Relaxed point defects in Ba2Ti3O8 (C2/m)

Each is one defect in a periodic cell, named by the atoms that it adds and removes. Nearby atoms may have rearranged, and its site needn't be the most stable one. Unless it was free, the lattice is the bulk crystal's, which may come from another functional.

I in place of one Ti atom (Ba10IO40Ti14, charge +3), relaxed in r2SCAN:
65
Lattice="-7.98 -3.0911 4.8628 2.7188 -3.0911 9.7548 -6.2262 9.2733 -0.0097" pbc="T T T"
O -1.223 1.311 0.513
O -5.791 3.2 1.917
Ti -7.017 4.702 2.393
O -5.849 6.184 2.353
O -2.144 3.056 2.49
O -8.358 6.224 2.452
Ti -7.151 7.599 2.546
O -2.113 -0.024 2.901
Ba -4.235 3.105 4.014
Ba -10.396 6.151 3.997
O -0.441 -1.35 4.295
O -6.642 1.769 4.281
O -6.739 4.44 4.266
O -6.731 -1.801 4.357
I -7.977 -3.09 4.861
Ti -1.839 0.004 4.891
Ti -7.958 3.061 4.852
O -3.071 -1.331 5.434
O -3.049 1.339 5.421
O -9.302 1.746 5.447
O -3.055 4.851 5.448
O -9.266 4.408 5.465
Ba -5.499 0.023 5.738
Ba -11.716 3.057 5.738
Ba -5.521 6.157 5.699
O -7.456 -3.107 6.672
O -1.356 -0.002 6.793
O -7.547 2.99 6.785
O -7.609 0.002 7.242
Ti -2.593 4.466 7.184
O -7.603 6.18 7.213
Ti -2.576 -1.65 7.317
Ti -8.817 1.516 7.258
Ti -2.664 1.574 7.342
Ti -8.908 4.742 7.284
O -3.88 -3.088 7.387
Ti -8.888 -1.376 7.418
O -3.872 3.09 7.359
O -3.935 0.102 7.816
O -10.127 3.095 7.808
O -4.025 6.199 7.931
Ba -5.961 -3.067 8.902
Ba 0.234 0.034 8.864
Ba -5.983 3.063 8.862
O -2.217 -1.317 9.135
O -8.426 -1.759 9.154
O -2.18 1.345 9.154
O -8.433 1.752 9.179
O -8.412 4.423 9.166
Ti -3.524 0.031 9.749
Ti -9.644 3.087 9.708
O -4.751 4.893 10.244
O -4.743 -1.349 10.335
O -4.84 1.323 10.319
O -11.042 4.441 10.307
Ba -1.089 -3.058 10.605
Ba -7.246 -0.009 10.586
O -9.37 3.118 11.7
Ti -4.329 -4.509 12.055
O -3.124 -3.132 12.149
O -9.336 0.035 12.112
O -5.635 -3.092 12.248
Ti -4.466 -1.614 12.208
O -5.689 -0.106 12.683
O -10.26 1.78 14.089

I in place of one Ti atom (Ba10IO40Ti14, charge +1), loosely relaxed in r2SCAN:
65
Lattice="-7.98 -3.0911 4.8628 2.7188 -3.0911 9.7548 -6.2262 9.2733 -0.0097" pbc="T T T"
O -1.317 1.329 0.477
O -5.816 3.087 1.92
O -2.476 3.624 2.284
I -0.922 1.548 2.438
Ti -7.011 4.604 2.415
O -5.869 6.127 2.353
O -8.396 6.034 2.508
Ti -7.259 7.462 2.494
O -2.292 -0.349 3.037
Ba -10.451 6.158 4.035
Ba -4.202 3.038 4.052
O -6.686 -1.785 4.255
O -0.399 -1.386 4.304
O -6.635 1.746 4.3
O -6.594 4.401 4.266
Ti -7.88 3.102 4.911
Ti -1.766 -0.192 4.974
O -9.245 1.87 5.346
O -2.992 1.27 5.439
O -3.084 -1.396 5.52
O -9.195 4.49 5.454
O -3.023 4.822 5.453
Ba -5.535 -0.047 5.722
Ba -11.756 3.031 5.735
Ba -5.499 6.158 5.729
O -7.54 -2.774 6.839
O -1.303 -0.114 6.836
O -7.503 3.145 6.795
O -7.776 -0.029 7.145
Ti -9.049 1.628 7.248
Ti -2.585 4.52 7.25
Ti -2.673 1.615 7.292
O -3.881 3.058 7.341
Ti -8.847 4.725 7.289
O -7.553 6.189 7.311
O -3.854 -3.099 7.433
Ti -2.567 -1.673 7.395
O -3.957 0.021 7.808
O -10.125 3.239 7.801
O -3.968 6.046 7.82
Ba 0.235 0.078 8.925
Ba -5.941 3.119 8.899
Ba -5.922 -3.156 8.953
O -8.453 1.736 9.103
O -8.379 -1.813 9.182
O -2.228 -1.332 9.212
O -2.227 1.326 9.153
O -8.362 4.397 9.212
Ti -3.478 6.104 9.59
Ti -3.556 0.029 9.691
Ti -9.625 3.098 9.79
O -4.835 -1.336 10.33
O -4.828 1.318 10.299
O -10.996 4.387 10.367
O -4.704 4.837 10.426
Ba -1.057 -3.098 10.586
Ba -7.267 0.044 10.611
O -9.26 3.003 11.675
O -3.12 -3.081 12.097
O -9.357 -0.044 12.1
Ti -4.344 -4.462 12.173
Ti -4.42 -1.568 12.183
O -5.628 -3.091 12.272
O -5.627 -0.038 12.673
O -10.143 1.739 14.058

I in place of one Ti atom (Ba10IO40Ti14, charge +2, atomic moments summing to 0.9 μB), loosely relaxed in r2SCAN:
65
Lattice="-7.98 -3.0911 4.8628 2.7188 -3.0911 9.7548 -6.2262 9.2733 -0.0097" pbc="T T T"
O -1.315 1.361 0.583
O -5.781 3.193 1.916
Ti -7.024 4.692 2.421
O -5.845 6.179 2.396
O -2.145 3.092 2.537
O -8.352 6.177 2.519
Ti -7.164 7.589 2.543
O -2.162 -0.038 2.938
Ba -4.249 3.083 4.03
Ba -10.421 6.151 4.01
O -6.684 -1.755 4.307
O -0.459 -1.338 4.318
O -6.664 1.737 4.268
O -6.716 4.403 4.283
Ti -7.968 3.034 4.845
Ti -1.843 -0.01 4.881
O -3.071 1.329 5.433
O -9.314 1.74 5.444
O -3.01 4.843 5.414
O -3.096 -1.332 5.454
O -9.261 4.403 5.455
Ba -5.509 6.161 5.66
Ba -5.512 0.029 5.751
Ba -11.728 3.052 5.75
O -7.5 -3.106 6.761
O -1.373 -0.011 6.805
O -7.534 2.973 6.768
O -7.613 -0.011 7.249
Ti -2.598 4.478 7.181
O -7.599 6.19 7.19
Ti -2.573 -1.649 7.317
Ti -8.817 1.511 7.269
Ti -2.657 1.581 7.323
O -3.874 3.104 7.336
Ti -8.907 4.74 7.273
O -3.882 -3.099 7.397
Ti -8.902 -1.377 7.412
O -3.949 0.116 7.828
O -10.108 3.105 7.793
O -3.95 6.19 7.766
Ba -5.973 3.05 8.847
Ba -5.974 -3.064 8.919
Ba 0.241 0.032 8.85
O -2.221 -1.319 9.139
O -8.378 4.424 9.136
O -8.458 -1.756 9.174
O -2.176 1.346 9.154
O -8.403 1.76 9.163
Ti -3.516 0.046 9.749
Ti -9.627 3.1 9.706
I -3.515 6.18 9.742
O -4.758 -1.332 10.322
O -4.828 1.337 10.334
O -11.013 4.435 10.269
O -4.828 4.818 10.329
Ba -1.078 -3.07 10.606
Ba -7.245 -0.002 10.577
O -9.31 3.139 11.658
Ti -4.332 -4.537 12.051
O -3.137 -3.113 12.11
O -9.344 0.008 12.078
O -5.646 -3.104 12.206
Ti -4.46 -1.64 12.181
O -5.691 -0.102 12.679
O -10.193 1.736 14.039

I in place of one Ti atom (Ba10IO40Ti14, charge +3), loosely relaxed in HSE06:
65
Lattice="-7.98 -3.0911 4.8628 2.7188 -3.0911 9.7548 -6.2262 9.2733 -0.0097" pbc="T T T"
O -1.214 1.303 0.516
O -5.786 3.217 1.909
O -5.857 6.179 2.346
Ti -7.007 4.707 2.397
O -2.133 3.053 2.509
O -8.344 6.231 2.476
Ti -7.154 7.6 2.549
O -2.109 -0.025 2.908
Ba -4.224 3.098 4.015
Ba -10.387 6.152 4.002
O -0.438 -1.349 4.283
O -6.645 1.767 4.273
O -6.739 4.429 4.26
O -6.735 -1.811 4.358
Ti -7.958 3.051 4.848
Ti -1.845 0.005 4.9
O -3.07 -1.326 5.439
O -3.05 1.331 5.427
O -9.308 1.749 5.456
O -9.261 4.406 5.475
O -3.06 4.851 5.457
Ba -5.515 0.019 5.739
Ba -11.729 3.062 5.736
Ba -5.535 6.159 5.695
O -7.451 -3.11 6.658
O -1.358 -0.01 6.791
O -7.545 2.976 6.781
O -7.62 0.006 7.232
Ti -2.593 4.46 7.178
O -7.614 6.182 7.206
Ti -2.571 -1.656 7.32
Ti -8.809 1.516 7.254
Ti -2.673 1.574 7.346
Ti -8.913 4.747 7.281
O -3.87 -3.091 7.395
Ti -8.89 -1.37 7.423
O -3.862 3.086 7.368
O -3.938 0.116 7.82
O -10.126 3.102 7.81
O -4.029 6.201 7.943
Ba -5.946 -3.067 8.906
Ba 0.247 0.027 8.868
Ba -5.967 3.069 8.862
O -8.421 -1.759 9.144
O -2.222 -1.314 9.126
O -2.174 1.343 9.146
O -8.433 1.761 9.174
O -8.413 4.417 9.161
Ti -9.639 3.086 9.7
Ti -3.524 0.041 9.753
O -4.746 4.902 10.244
O -4.743 -1.338 10.341
O -4.838 1.325 10.327
O -11.044 4.441 10.318
Ba -1.095 -3.058 10.6
Ba -7.257 -0.006 10.585
O -9.372 3.118 11.693
Ti -4.327 -4.51 12.052
O -3.138 -3.139 12.125
O -9.349 0.039 12.093
Ti -4.476 -1.618 12.204
O -5.625 -3.087 12.255
O -5.695 -0.122 12.69
O -10.267 1.788 14.086
I -11.484 3.091 14.605

I in place of one Ti atom (Ba10IO40Ti14, charge +2, atomic moments summing to 0.9 μB), loosely relaxed in HSE06:
65
Lattice="-7.98 -3.0911 4.8628 2.7188 -3.0911 9.7548 -6.2262 9.2733 -0.0097" pbc="T T T"
I -6.243 9.264 0.002
O -1.325 1.368 0.638
O -5.774 3.205 1.908
Ti -7.013 4.664 2.427
O -5.867 6.155 2.395
O -2.14 3.113 2.584
O -8.352 6.157 2.58
Ti -7.194 7.553 2.556
O -2.163 -0.038 2.958
Ba -4.252 3.079 4.045
Ba -10.435 6.152 4.035
O -6.727 -1.782 4.335
O -0.441 -1.325 4.302
O -6.675 1.714 4.264
O -6.706 4.369 4.282
Ti -7.962 3.014 4.832
Ti -1.84 0 4.879
O -3.053 1.333 5.441
O -2.986 4.842 5.397
O -3.081 -1.322 5.453
O -9.328 1.747 5.455
O -9.246 4.404 5.46
Ba -5.518 6.152 5.633
Ba -5.517 0.01 5.753
Ba -11.752 3.064 5.763
O -7.442 -3.111 6.681
O -1.372 -0.005 6.811
O -7.519 2.944 6.755
O -7.629 0.006 7.23
Ti -2.63 4.493 7.153
O -7.599 6.204 7.171
Ti -2.542 -1.641 7.314
Ti -8.8 1.537 7.259
Ti -2.66 1.593 7.334
O -3.878 3.111 7.319
Ti -8.912 4.755 7.259
O -3.862 -3.094 7.39
Ti -8.923 -1.336 7.423
O -3.89 6.184 7.678
O -3.961 0.154 7.838
O -10.088 3.124 7.79
Ba -5.953 3.06 8.841
Ba -5.973 -3.054 8.89
Ba 0.243 0.019 8.863
O -2.23 -1.316 9.127
O -8.359 4.431 9.121
O -8.439 -1.751 9.163
O -2.177 1.349 9.154
O -8.379 1.779 9.161
Ti -3.528 0.053 9.747
Ti -9.584 3.109 9.692
O -4.751 -1.337 10.331
O -4.84 1.326 10.349
O -11.001 4.447 10.251
O -4.842 4.802 10.384
Ba -1.098 -3.067 10.627
Ba -7.268 0.003 10.606
O -9.288 3.158 11.638
Ti -4.353 -4.574 12.018
O -3.164 -3.139 12.114
O -9.364 0.035 12.097
O -5.657 -3.115 12.203
Ti -4.477 -1.681 12.178
O -5.689 -0.124 12.686
O -10.237 1.756 14.063

I in place of one Ti atom (Ba10IO40Ti14, charge +1), loosely relaxed in HSE06:
65
Lattice="-7.98 -3.0911 4.8628 2.7188 -3.0911 9.7548 -6.2262 9.2733 -0.0097" pbc="T T T"
O -1.437 1.424 0.78
O -5.816 3.064 1.946
Ti -7.06 4.574 2.453
O -5.888 6.109 2.454
Ti -7.248 7.446 2.584
O -2.141 3.23 2.675
O -8.371 6.029 2.727
O -2.246 -0.054 3.032
Ba -4.261 3.048 4.085
Ba -10.49 6.187 4.079
O -6.793 -1.765 4.317
O -0.436 -1.291 4.333
O -6.754 1.654 4.266
O -6.645 4.293 4.319
Ti -7.986 3.03 4.835
Ti -1.816 0.017 4.852
O -9.253 4.423 5.439
O -3.081 -1.319 5.488
O -3.074 1.326 5.478
O -9.348 1.77 5.462
Ba -5.52 6.152 5.557
Ba -5.522 0.004 5.75
Ba -11.787 3.08 5.779
O -7.4 -3.091 6.63
O -7.51 3.001 6.742
O -1.379 0.046 6.852
Ti -2.664 4.537 7.108
O -7.581 6.241 7.132
O -7.641 0.032 7.217
Ti -8.864 4.775 7.244
Ti -2.56 -1.623 7.307
Ti -8.807 1.598 7.277
Ti -2.576 1.616 7.325
O -3.877 3.163 7.262
O -3.845 -3.092 7.408
Ti -8.962 -1.25 7.422
O -3.774 6.179 7.44
O -10.044 3.146 7.774
O -3.971 0.09 7.854
Ba -5.901 3.073 8.835
Ba -5.995 -3.04 8.88
Ba 0.27 0.02 8.872
O -8.284 1.829 9.14
O -8.286 4.459 9.075
O -8.457 -1.733 9.175
O -2.205 -1.315 9.151
O -2.207 1.359 9.179
Ti -3.534 -0.001 9.714
Ti -9.514 3.147 9.698
I 2.675 -3.098 9.773
O -10.849 1.73 10.185
O -10.931 4.475 10.161
O -4.805 -1.325 10.307
O -4.807 1.336 10.374
Ba -7.271 0.017 10.609
O -4.939 4.703 10.567
Ba -1.084 -3.085 10.669
O -9.194 3.212 11.586
Ti -4.424 -4.596 11.966
O -5.664 -3.143 12.137
O -3.166 -3.114 12.107
O -9.357 0.011 12.11
Ti -4.396 -1.696 12.164
O -5.686 -0.05 12.684
O -10.245 1.775 14.049
